Relaxed structures from a DFT study of interstitial C at the basal ⟨a⟩ edge dislocation in Ru (P63/mmc)

They can include metastable forms and reference structures, such as a clean host or a free molecule. Learned potentials proposed many of the starting structures, and made any amorphous part.

The defect in the dipole's cell (CRu744), relaxed in PBEsol with the first 494 atoms held:
745
Lattice="41.8698 0 0 0.0729 25.5336 2.3305 0 0 9.3219" pbc="T T T"
Ru 9.901 5.577 0.554
Ru 4.471 1.298 0.74
Ru 15.733 1.311 0.733
Ru 7.262 1.406 0.698
Ru 10.095 1.443 0.69
Ru 12.938 1.419 0.696
Ru 4.173 5.471 0.749
Ru 16.022 5.474 0.738
Ru 7.103 5.578 0.681
Ru 13.245 5.621 0.669
Ru 21.319 1.009 0.784
Ru 40.768 1.008 0.784
Ru 1.676 1.15 0.764
Ru 18.534 1.159 0.763
Ru 29.698 4.915 0.788
Ru 32.416 4.92 0.789
Ru 26.981 4.971 0.786
Ru 35.134 4.976 0.785
Ru 24.264 5.072 0.781
Ru 37.849 5.077 0.781
Ru 21.541 5.201 0.775
Ru 40.57 5.202 0.775
Ru 1.43 5.335 0.768
Ru 18.815 5.339 0.767
Ru 8.628 3.496 1.405
Ru 11.547 3.532 1.365
Ru 0.19 3.17 1.537
Ru 20.036 3.173 1.536
Ru 2.963 3.311 1.514
Ru 17.249 3.324 1.504
Ru 5.788 3.47 1.456
Ru 14.428 3.473 1.461
Ru 31.063 7.032 1.546
Ru 25.691 7.139 1.548
Ru 28.376 7.061 1.546
Ru 33.751 7.065 1.547
Ru 36.436 7.144 1.549
Ru 23.187 11.537 1.545
Ru 38.963 11.541 1.546
Ru 25.554 2.906 1.566
Ru 36.548 2.911 1.566
Ru 22.799 3.031 1.552
Ru 39.3 3.033 1.553
Ru 23.013 7.254 1.551
Ru 39.115 7.257 1.551
Ru 20.35 7.39 1.56
Ru 41.782 7.389 1.557
Ru 2.553 7.53 1.575
Ru 17.712 7.539 1.58
Ru 5.15 7.698 1.622
Ru 15.136 7.723 1.636
Ru 20.576 11.691 1.563
Ru 41.578 11.687 1.561
Ru 2.316 11.837 1.58
Ru 17.971 11.848 1.583
Ru 4.92 11.984 1.602
Ru 15.368 11.998 1.605
Ru 7.533 12.089 1.621
Ru 10.146 12.115 1.636
Ru 12.755 12.094 1.623
Ru 20.738 16.004 1.55
Ru 41.43 16 1.55
Ru 2.19 16.139 1.56
Ru 18.112 16.15 1.561
Ru 4.835 16.262 1.568
Ru 7.493 16.35 1.574
Ru 15.468 16.273 1.569
Ru 10.153 16.38 1.577
Ru 12.812 16.356 1.575
Ru 7.663 7.888 1.708
Ru 12.62 7.874 1.74
Ru 10.159 7.818 1.769
Ru 11.422 5.6 2.842
Ru 8.68 5.588 2.918
Ru 8.665 1.425 3.028
Ru 11.523 1.447 3.008
Ru 14.332 1.374 3.049
Ru 5.598 5.536 3.048
Ru 22.711 0.936 3.125
Ru 39.378 0.937 3.123
Ru 0.287 1.079 3.105
Ru 19.927 1.083 3.104
Ru 3.072 1.224 3.084
Ru 17.135 1.235 3.081
Ru 5.876 1.366 3.051
Ru 28.34 4.937 3.118
Ru 31.057 4.91 3.119
Ru 33.775 4.941 3.117
Ru 25.622 5.018 3.114
Ru 36.492 5.023 3.114
Ru 22.904 5.135 3.109
Ru 39.209 5.138 3.109
Ru 0.062 5.268 3.103
Ru 20.179 5.269 3.102
Ru 2.804 5.402 3.094
Ru 17.424 5.408 3.087
Ru 14.637 5.551 3.055
Ru 25.753 9.265 3.088
Ru 36.386 9.271 3.089
Ru 23.11 9.389 3.096
Ru 39.031 9.393 3.096
Ru 20.483 9.535 3.108
Ru 41.662 9.532 3.106
Ru 2.405 9.682 3.123
Ru 17.877 9.694 3.126
Ru 20.646 13.848 3.094
Ru 41.514 13.845 3.095
Ru 2.259 13.991 3.11
Ru 18.035 14.002 3.112
Ru 4.883 14.128 3.126
Ru 15.413 14.139 3.127
Ru 7.516 14.218 3.138
Ru 12.781 14.225 3.141
Ru 10.149 14.255 3.145
Ru 2.106 18.274 3.105
Ru 18.208 18.285 3.106
Ru 4.784 18.389 3.108
Ru 15.529 18.399 3.109
Ru 7.47 18.469 3.11
Ru 10.157 18.503 3.111
Ru 12.845 18.476 3.11
Ru 1.918 22.499 3.104
Ru 18.419 22.509 3.104
Ru 4.67 22.621 3.091
Ru 15.664 22.633 3.09
Ru 7.418 22.709 3.08
Ru 10.166 22.745 3.076
Ru 12.916 22.717 3.08
Ru 4.992 9.849 3.151
Ru 15.295 9.866 3.158
Ru 7.577 9.971 3.202
Ru 10.145 9.992 3.228
Ru 12.716 9.982 3.209
Ru 10.095 3.496 3.707
Ru 12.965 3.523 3.729
Ru 4.374 3.387 3.818
Ru 15.847 3.402 3.819
Ru 7.219 3.535 3.766
Ru 6.004 24.78 3.836
Ru 14.339 24.794 3.835
Ru 8.776 24.852 3.818
Ru 11.563 24.857 3.816
Ru 24.178 2.965 3.89
Ru 37.924 2.969 3.89
Ru 21.42 3.101 3.875
Ru 40.679 3.101 3.876
Ru 1.574 3.241 3.858
Ru 18.645 3.248 3.851
Ru 29.719 7.038 3.877
Ru 32.407 7.041 3.877
Ru 27.032 7.095 3.877
Ru 35.094 7.098 3.878
Ru 24.351 7.192 3.88
Ru 37.776 7.198 3.88
Ru 21.679 7.32 3.885
Ru 40.451 7.322 3.884
Ru 1.236 7.458 3.894
Ru 19.028 7.463 3.896
Ru 3.858 7.61 3.922
Ru 16.419 7.627 3.931
Ru 21.881 11.614 3.884
Ru 40.271 11.614 3.884
Ru 1.012 11.762 3.901
Ru 19.273 11.769 3.903
Ru 3.618 11.914 3.922
Ru 16.671 11.926 3.925
Ru 6.225 12.043 3.942
Ru 14.065 12.057 3.946
Ru 0.873 16.07 3.886
Ru 19.427 16.079 3.886
Ru 3.511 16.205 3.895
Ru 16.792 16.215 3.895
Ru 6.163 16.311 3.901
Ru 14.141 16.321 3.902
Ru 8.823 16.374 3.906
Ru 11.482 16.376 3.906
Ru 0.649 20.329 3.881
Ru 19.677 20.339 3.882
Ru 3.369 20.455 3.876
Ru 16.955 20.466 3.876
Ru 6.086 20.557 3.871
Ru 8.803 20.618 3.868
Ru 11.521 20.618 3.868
Ru 14.239 20.567 3.871
Ru 0.451 24.524 3.873
Ru 19.899 24.53 3.872
Ru 3.228 24.663 3.855
Ru 17.116 24.674 3.852
Ru 6.408 7.809 3.983
Ru 13.884 7.835 4.021
Ru 8.841 12.116 3.961
Ru 11.449 12.112 3.962
Ru 8.9 7.882 4.086
Ru 11.399 7.853 4.086
Ru 10.269 5.571 5.209
Ru 13.051 5.58 5.301
Ru 21.319 1.009 5.445
Ru 40.768 1.008 5.445
Ru 1.677 1.151 5.426
Ru 18.533 1.158 5.423
Ru 4.471 1.296 5.399
Ru 15.732 1.314 5.398
Ru 7.263 1.408 5.362
Ru 10.099 1.441 5.35
Ru 12.938 1.415 5.354
Ru 29.699 4.918 5.45
Ru 32.417 4.917 5.449
Ru 26.981 4.971 5.446
Ru 35.133 4.976 5.447
Ru 24.264 5.072 5.442
Ru 37.85 5.078 5.442
Ru 21.542 5.2 5.436
Ru 40.57 5.203 5.437
Ru 1.424 5.335 5.429
Ru 18.805 5.34 5.428
Ru 4.2 5.466 5.408
Ru 16.055 5.485 5.403
Ru 6.974 5.611 5.356
Ru 27.08 9.217 5.416
Ru 24.429 9.324 5.422
Ru 37.711 9.328 5.423
Ru 21.794 9.461 5.431
Ru 40.349 9.462 5.431
Ru 1.101 9.605 5.444
Ru 19.177 9.613 5.447
Ru 0.951 13.918 5.433
Ru 19.341 13.926 5.434
Ru 3.57 14.062 5.449
Ru 0.77 18.21 5.434
Ru 19.542 18.219 5.433
Ru 3.444 18.335 5.437
Ru 16.87 18.346 5.438
Ru 6.126 18.435 5.439
Ru 14.188 18.442 5.44
Ru 8.813 18.493 5.441
Ru 11.502 18.498 5.441
Ru 0.54 22.431 5.442
Ru 19.799 22.439 5.442
Ru 3.295 22.563 5.428
Ru 17.041 22.574 5.428
Ru 6.044 22.671 5.416
Ru 8.793 22.734 5.408
Ru 11.54 22.739 5.406
Ru 14.29 22.681 5.415
Ru 3.703 9.761 5.466
Ru 16.585 9.782 5.469
Ru 6.28 9.925 5.505
Ru 14.003 9.938 5.516
Ru 16.725 14.076 5.45
Ru 6.198 14.183 5.463
Ru 8.833 14.246 5.474
Ru 14.098 14.19 5.466
Ru 11.465 14.251 5.474
Ru 8.864 9.995 5.552
Ru 11.425 9.997 5.553
Ru 8.654 3.524 6.037
Ru 5.778 3.46 6.131
Ru 11.563 3.492 6.06
Ru 14.411 3.491 6.104
Ru 10.173 24.868 6.145
Ru 25.555 2.905 6.227
Ru 36.549 2.911 6.227
Ru 22.8 3.03 6.213
Ru 39.301 3.033 6.214
Ru 0.189 3.17 6.199
Ru 20.034 3.174 6.195
Ru 2.968 3.313 6.171
Ru 17.253 3.323 6.17
Ru 31.063 7.032 6.207
Ru 25.691 7.139 6.209
Ru 28.375 7.061 6.207
Ru 33.75 7.065 6.208
Ru 36.436 7.144 6.209
Ru 23.013 7.254 6.212
Ru 39.115 7.258 6.212
Ru 20.35 7.39 6.219
Ru 41.782 7.389 6.219
Ru 2.556 7.528 6.234
Ru 17.717 7.541 6.242
Ru 23.187 11.538 6.206
Ru 38.963 11.541 6.207
Ru 20.576 11.691 6.224
Ru 41.578 11.687 6.222
Ru 2.316 11.837 6.241
Ru 17.971 11.849 6.244
Ru 20.739 16.005 6.21
Ru 41.43 15.999 6.211
Ru 2.19 16.139 6.221
Ru 18.112 16.15 6.222
Ru 4.835 16.262 6.229
Ru 7.493 16.349 6.235
Ru 15.468 16.273 6.23
Ru 10.152 16.38 6.238
Ru 12.812 16.356 6.235
Ru 2.01 20.394 6.209
Ru 18.316 20.404 6.209
Ru 4.727 20.509 6.204
Ru 15.597 20.52 6.204
Ru 7.445 20.594 6.2
Ru 10.162 20.626 6.198
Ru 12.879 20.6 6.2
Ru 21.291 24.456 6.213
Ru 40.931 24.453 6.213
Ru 1.84 24.595 6.194
Ru 18.507 24.604 6.193
Ru 4.617 24.726 6.174
Ru 15.727 24.736 6.174
Ru 7.388 24.823 6.159
Ru 12.949 24.831 6.153
Ru 5.148 7.696 6.282
Ru 15.139 7.734 6.302
Ru 4.92 11.984 6.263
Ru 15.369 11.998 6.266
Ru 7.533 12.088 6.28
Ru 10.145 12.115 6.297
Ru 12.755 12.094 6.286
Ru 10.139 7.82 6.431
Ru 7.669 7.877 6.381
Ru 12.633 7.89 6.387
Ru 8.727 5.606 7.514
Ru 11.46 5.591 7.553
Ru 3.073 1.223 7.745
Ru 17.135 1.237 7.741
Ru 5.872 1.363 7.715
Ru 8.673 1.441 7.674
Ru 11.529 1.432 7.689
Ru 14.325 1.382 7.705
Ru 5.578 5.539 7.727
Ru 14.614 5.551 7.693
Ru 25.753 9.266 7.749
Ru 7.418 22.709 7.742
Ru 10.167 22.744 7.737
Ru 12.915 22.716 7.74
Ru 22.712 0.935 7.785
Ru 39.378 0.937 7.785
Ru 0.286 1.079 7.766
Ru 19.926 1.083 7.765
Ru 28.34 4.937 7.779
Ru 31.057 4.91 7.78
Ru 33.775 4.941 7.779
Ru 25.622 5.018 7.775
Ru 36.492 5.023 7.775
Ru 22.904 5.135 7.77
Ru 39.209 5.138 7.77
Ru 0.06 5.268 7.764
Ru 20.178 5.269 7.763
Ru 2.807 5.401 7.752
Ru 17.427 5.41 7.752
Ru 36.386 9.271 7.75
Ru 23.109 9.389 7.757
Ru 39.031 9.393 7.757
Ru 20.483 9.535 7.768
Ru 41.662 9.532 7.768
Ru 2.405 9.682 7.783
Ru 17.878 9.694 7.788
Ru 4.992 9.846 7.812
Ru 15.296 9.871 7.82
Ru 20.646 13.849 7.755
Ru 41.515 13.844 7.756
Ru 2.259 13.991 7.771
Ru 18.035 14.002 7.772
Ru 4.883 14.127 7.786
Ru 15.413 14.14 7.789
Ru 7.516 14.219 7.8
Ru 12.781 14.225 7.801
Ru 10.149 14.255 7.806
Ru 2.105 18.275 7.767
Ru 18.207 18.285 7.767
Ru 4.785 18.389 7.769
Ru 15.53 18.399 7.77
Ru 7.469 18.47 7.771
Ru 10.158 18.503 7.772
Ru 12.845 18.476 7.771
Ru 1.919 22.499 7.765
Ru 18.419 22.508 7.765
Ru 4.671 22.622 7.751
Ru 15.664 22.633 7.752
Ru 7.572 9.978 7.861
Ru 10.147 9.992 7.889
Ru 12.711 9.979 7.872
Ru 7.233 3.523 8.403
Ru 10.09 3.501 8.373
Ru 12.978 3.547 8.415
Ru 21.419 3.101 8.536
Ru 40.678 3.101 8.538
Ru 1.576 3.241 8.517
Ru 18.647 3.249 8.515
Ru 4.365 3.387 8.488
Ru 15.836 3.402 8.469
Ru 29.719 7.039 8.538
Ru 32.407 7.04 8.538
Ru 27.032 7.094 8.539
Ru 35.094 7.1 8.539
Ru 24.351 7.193 8.541
Ru 37.776 7.197 8.541
Ru 21.679 7.32 8.545
Ru 40.451 7.322 8.545
Ru 21.881 11.613 8.545
Ru 40.271 11.614 8.545
Ru 0.873 16.071 8.547
Ru 19.428 16.078 8.547
Ru 0.649 20.33 8.542
Ru 19.678 20.338 8.543
Ru 3.37 20.455 8.537
Ru 16.956 20.466 8.537
Ru 6.086 20.557 8.532
Ru 8.803 20.615 8.529
Ru 11.521 20.622 8.529
Ru 14.238 20.566 8.532
Ru 0.45 24.524 8.534
Ru 19.899 24.531 8.533
Ru 3.229 24.663 8.515
Ru 17.116 24.675 8.513
Ru 6.003 24.781 8.498
Ru 8.778 24.85 8.479
Ru 14.338 24.793 8.495
Ru 11.565 24.858 8.479
Ru 24.178 2.964 8.551
Ru 37.923 2.969 8.551
Ru 1.237 7.458 8.554
Ru 19.03 7.463 8.559
Ru 3.858 7.607 8.583
Ru 16.42 7.631 8.595
Ru 1.012 11.762 8.562
Ru 19.273 11.769 8.564
Ru 3.618 11.912 8.583
Ru 16.671 11.928 8.587
Ru 6.224 12.047 8.604
Ru 8.841 12.112 8.62
Ru 11.449 12.118 8.625
Ru 14.064 12.053 8.607
Ru 3.511 16.204 8.556
Ru 16.792 16.216 8.557
Ru 6.163 16.312 8.562
Ru 14.141 16.32 8.564
Ru 8.823 16.373 8.567
Ru 11.483 16.377 8.567
Ru 6.411 7.811 8.66
Ru 13.888 7.837 8.66
Ru 8.905 7.877 8.739
Ru 11.405 7.865 8.753
Ru 27.08 9.218 10.076
Ru 24.429 9.323 10.083
Ru 37.71 9.328 10.084
Ru 21.794 9.461 10.093
Ru 40.349 9.461 10.092
Ru 1.102 9.605 10.105
Ru 19.177 9.613 10.107
Ru 3.701 9.763 10.126
Ru 16.581 9.779 10.133
Ru 0.951 13.918 10.094
Ru 19.341 13.926 10.095
Ru 3.57 14.063 10.11
Ru 16.725 14.075 10.112
Ru 6.198 14.181 10.124
Ru 8.833 14.248 10.134
Ru 11.465 14.249 10.136
Ru 14.098 14.192 10.126
Ru 0.77 18.21 10.094
Ru 19.542 18.219 10.095
Ru 3.444 18.335 10.098
Ru 16.87 18.346 10.099
Ru 6.126 18.434 10.101
Ru 14.188 18.444 10.101
Ru 8.813 18.495 10.102
Ru 11.502 18.497 10.102
Ru 0.54 22.431 10.102
Ru 19.8 22.439 10.104
Ru 3.295 22.563 10.089
Ru 17.041 22.575 10.089
Ru 6.044 22.671 10.077
Ru 8.793 22.735 10.068
Ru 11.541 22.739 10.069
Ru 14.289 22.68 10.076
Ru 6.283 9.923 10.167
Ru 14.004 9.938 10.177
Ru 8.863 10.001 10.21
Ru 11.424 9.991 10.218
Ru 4.617 24.724 10.837
Ru 15.725 24.739 10.833
Ru 7.392 24.823 10.816
Ru 12.953 24.833 10.817
Ru 10.167 24.869 10.807
Ru 2.01 20.394 10.87
Ru 18.316 20.404 10.87
Ru 4.728 20.509 10.865
Ru 15.597 20.52 10.865
Ru 7.445 20.593 10.861
Ru 10.162 20.626 10.859
Ru 12.88 20.6 10.861
Ru 21.292 24.456 10.874
Ru 40.932 24.453 10.874
Ru 1.84 24.595 10.855
Ru 18.506 24.604 10.854
Ru 26.881 0.748 0.822
Ru 29.652 0.672 0.833
Ru 32.443 0.676 0.832
Ru 35.214 0.756 0.82
Ru 24.099 0.868 0.802
Ru 37.992 0.872 0.801
Ru 31.079 15.507 1.436
Ru 28.438 11.306 1.518
Ru 31.072 11.268 1.514
Ru 33.709 11.31 1.52
Ru 25.808 11.399 1.53
Ru 36.34 11.404 1.532
Ru 28.506 15.547 1.46
Ru 33.652 15.551 1.466
Ru 25.928 15.675 1.504
Ru 36.233 15.685 1.508
Ru 23.344 15.845 1.535
Ru 38.82 15.849 1.537
Ru 28.305 2.82 1.575
Ru 31.051 2.787 1.578
Ru 33.798 2.825 1.575
Ru 31.063 17.675 2.923
Ru 28.464 13.431 3.039
Ru 31.076 13.4 3.026
Ru 33.69 13.432 3.041
Ru 28.581 17.636 2.966
Ru 33.581 17.632 2.978
Ru 26.078 17.816 3.023
Ru 36.082 17.832 3.037
Ru 25.49 0.803 3.142
Ru 36.604 0.811 3.14
Ru 28.409 9.179 3.083
Ru 31.068 9.153 3.082
Ru 33.729 9.181 3.084
Ru 25.851 13.537 3.054
Ru 36.304 13.545 3.057
Ru 23.251 13.692 3.076
Ru 38.906 13.695 3.078
Ru 23.5 18.001 3.082
Ru 38.676 18.002 3.084
Ru 20.869 18.148 3.099
Ru 41.312 18.142 3.101
Ru 23.955 22.219 3.145
Ru 38.263 22.223 3.14
Ru 21.178 22.367 3.12
Ru 41.032 22.362 3.12
Ru 28.268 0.7 3.156
Ru 31.047 0.662 3.165
Ru 33.825 0.71 3.158
Ru 32.612 22.019 3.241
Ru 26.771 22.078 3.195
Ru 35.447 22.074 3.197
Ru 29.647 21.981 3.271
Ru 29.756 11.281 3.847
Ru 32.39 11.282 3.847
Ru 29.797 15.53 3.769
Ru 32.359 15.53 3.771
Ru 27.212 15.589 3.812
Ru 34.944 15.6 3.819
Ru 29.679 2.795 3.909
Ru 32.424 2.798 3.908
Ru 26.93 2.857 3.899
Ru 35.173 2.864 3.9
Ru 27.122 11.343 3.855
Ru 35.025 11.35 3.857
Ru 24.495 11.464 3.869
Ru 37.653 11.47 3.87
Ru 24.638 15.763 3.853
Ru 37.524 15.77 3.857
Ru 22.043 15.926 3.874
Ru 40.122 15.925 3.876
Ru 25.168 20.063 3.909
Ru 37.059 20.062 3.906
Ru 22.398 20.201 3.891
Ru 39.797 20.198 3.89
Ru 25.475 24.235 3.918
Ru 36.753 24.239 3.915
Ru 22.681 24.383 3.893
Ru 39.544 24.384 3.892
Ru 27.954 19.921 3.996
Ru 34.144 19.956 4.001
Ru 28.285 24.106 3.958
Ru 31.118 24.087 3.95
Ru 33.956 24.121 3.956
Ru 31.344 19.94 4.112
Ru 32.323 17.644 5.244
Ru 29.82 17.655 5.238
Ru 27.335 17.708 5.315
Ru 34.817 17.722 5.323
Ru 29.738 9.157 5.413
Ru 32.399 9.159 5.413
Ru 35.058 9.219 5.417
Ru 29.772 13.415 5.358
Ru 32.383 13.418 5.36
Ru 27.156 13.481 5.377
Ru 35 13.484 5.379
Ru 24.551 13.612 5.396
Ru 37.605 13.619 5.399
Ru 21.949 13.77 5.416
Ru 40.21 13.769 5.418
Ru 24.8 17.916 5.393
Ru 37.37 17.926 5.4
Ru 22.19 18.077 5.423
Ru 39.987 18.074 5.427
Ru 26.875 0.749 5.476
Ru 29.659 0.674 5.495
Ru 32.434 0.678 5.495
Ru 35.218 0.757 5.476
Ru 24.1 0.867 5.463
Ru 37.992 0.871 5.462
Ru 25.358 22.145 5.495
Ru 36.864 22.15 5.487
Ru 22.566 22.292 5.463
Ru 39.648 22.292 5.461
Ru 28.227 21.982 5.569
Ru 31.116 22.033 5.583
Ru 34.001 22.015 5.573
Ru 31.078 15.528 6.096
Ru 28.507 15.554 6.115
Ru 33.654 15.55 6.124
Ru 28.304 2.819 6.235
Ru 31.051 2.786 6.24
Ru 33.799 2.824 6.235
Ru 28.439 11.309 6.179
Ru 31.073 11.272 6.174
Ru 33.707 11.311 6.18
Ru 25.808 11.398 6.192
Ru 36.34 11.403 6.194
Ru 25.925 15.671 6.169
Ru 36.234 15.684 6.173
Ru 23.345 15.847 6.194
Ru 38.819 15.85 6.197
Ru 23.783 20.132 6.226
Ru 38.42 20.133 6.226
Ru 21.034 20.27 6.217
Ru 41.163 20.263 6.216
Ru 24.077 24.308 6.235
Ru 38.149 24.312 6.233
Ru 26.534 19.981 6.277
Ru 35.683 19.987 6.254
Ru 29.688 24.09 6.29
Ru 32.539 24.089 6.294
Ru 26.884 24.161 6.26
Ru 35.353 24.176 6.259
Ru 29.784 19.928 6.42
Ru 32.484 19.934 6.433
Ru 31.073 17.687 7.544
Ru 28.596 17.649 7.594
Ru 33.558 17.651 7.601
Ru 28.408 9.18 7.744
Ru 31.068 9.152 7.742
Ru 33.729 9.183 7.745
Ru 28.463 13.439 7.697
Ru 31.077 13.405 7.686
Ru 33.692 13.439 7.701
Ru 25.853 13.542 7.717
Ru 36.302 13.549 7.719
Ru 23.251 13.691 7.736
Ru 38.906 13.694 7.739
Ru 26.082 17.817 7.701
Ru 36.077 17.839 7.709
Ru 23.504 18 7.742
Ru 38.669 18.003 7.747
Ru 28.267 0.703 7.82
Ru 31.044 0.663 7.828
Ru 33.829 0.712 7.818
Ru 25.488 0.805 7.803
Ru 36.604 0.811 7.802
Ru 20.869 18.148 7.76
Ru 41.311 18.142 7.76
Ru 26.774 22.071 7.847
Ru 35.455 22.08 7.838
Ru 23.957 22.22 7.808
Ru 38.259 22.222 7.806
Ru 21.178 22.367 7.781
Ru 41.033 22.363 7.779
Ru 29.634 22.015 7.919
Ru 32.601 22.018 7.928
Ru 29.797 15.533 8.422
Ru 32.361 15.529 8.425
Ru 27.122 11.344 8.515
Ru 29.756 11.283 8.504
Ru 32.389 11.285 8.505
Ru 35.025 11.347 8.518
Ru 24.495 11.465 8.529
Ru 37.653 11.471 8.531
Ru 27.218 15.603 8.475
Ru 34.942 15.61 8.481
Ru 24.638 15.762 8.514
Ru 37.521 15.772 8.516
Ru 22.044 15.927 8.534
Ru 40.122 15.925 8.536
Ru 29.678 2.793 8.569
Ru 32.424 2.797 8.569
Ru 26.93 2.857 8.562
Ru 35.174 2.863 8.562
Ru 27.999 19.944 8.619
Ru 34.254 19.936 8.604
Ru 25.165 20.063 8.578
Ru 37.036 20.069 8.575
Ru 22.399 20.2 8.551
Ru 39.803 20.197 8.55
Ru 28.274 24.138 8.605
Ru 31.115 24.063 8.637
Ru 33.963 24.145 8.603
Ru 25.476 24.237 8.576
Ru 36.753 24.244 8.576
Ru 22.68 24.383 8.553
Ru 39.545 24.383 8.552
Ru 31.113 20.003 8.707
Ru 29.806 17.619 9.881
Ru 32.353 17.612 9.884
Ru 29.771 13.407 10.02
Ru 32.384 13.408 10.021
Ru 27.157 13.48 10.036
Ru 34.998 13.487 10.039
Ru 27.341 17.72 9.992
Ru 34.818 17.737 10.011
Ru 29.738 9.159 10.073
Ru 32.399 9.161 10.073
Ru 35.059 9.221 10.078
Ru 24.551 13.614 10.057
Ru 37.605 13.619 10.058
Ru 21.949 13.77 10.077
Ru 40.21 13.77 10.078
Ru 24.797 17.915 10.052
Ru 37.373 17.923 10.059
Ru 22.19 18.076 10.083
Ru 39.988 18.074 10.085
Ru 22.562 22.294 10.122
Ru 39.652 22.293 10.119
Ru 28.175 22.028 10.2
Ru 34.059 22.034 10.189
Ru 25.356 22.148 10.157
Ru 36.861 22.153 10.157
Ru 31.113 22.009 10.298
C 31.098 19.112 10.562
Ru 26.561 20.001 10.923
Ru 35.656 20.002 10.922
Ru 23.768 20.132 10.888
Ru 38.435 20.132 10.886
Ru 21.036 20.269 10.878
Ru 41.163 20.263 10.877
Ru 32.555 24.094 10.944
Ru 26.875 24.172 10.925
Ru 35.357 24.18 10.926
Ru 24.075 24.308 10.895
Ru 38.152 24.312 10.894
Ru 29.679 24.077 10.959
Ru 29.367 19.95 11.1
Ru 32.857 19.953 11.06
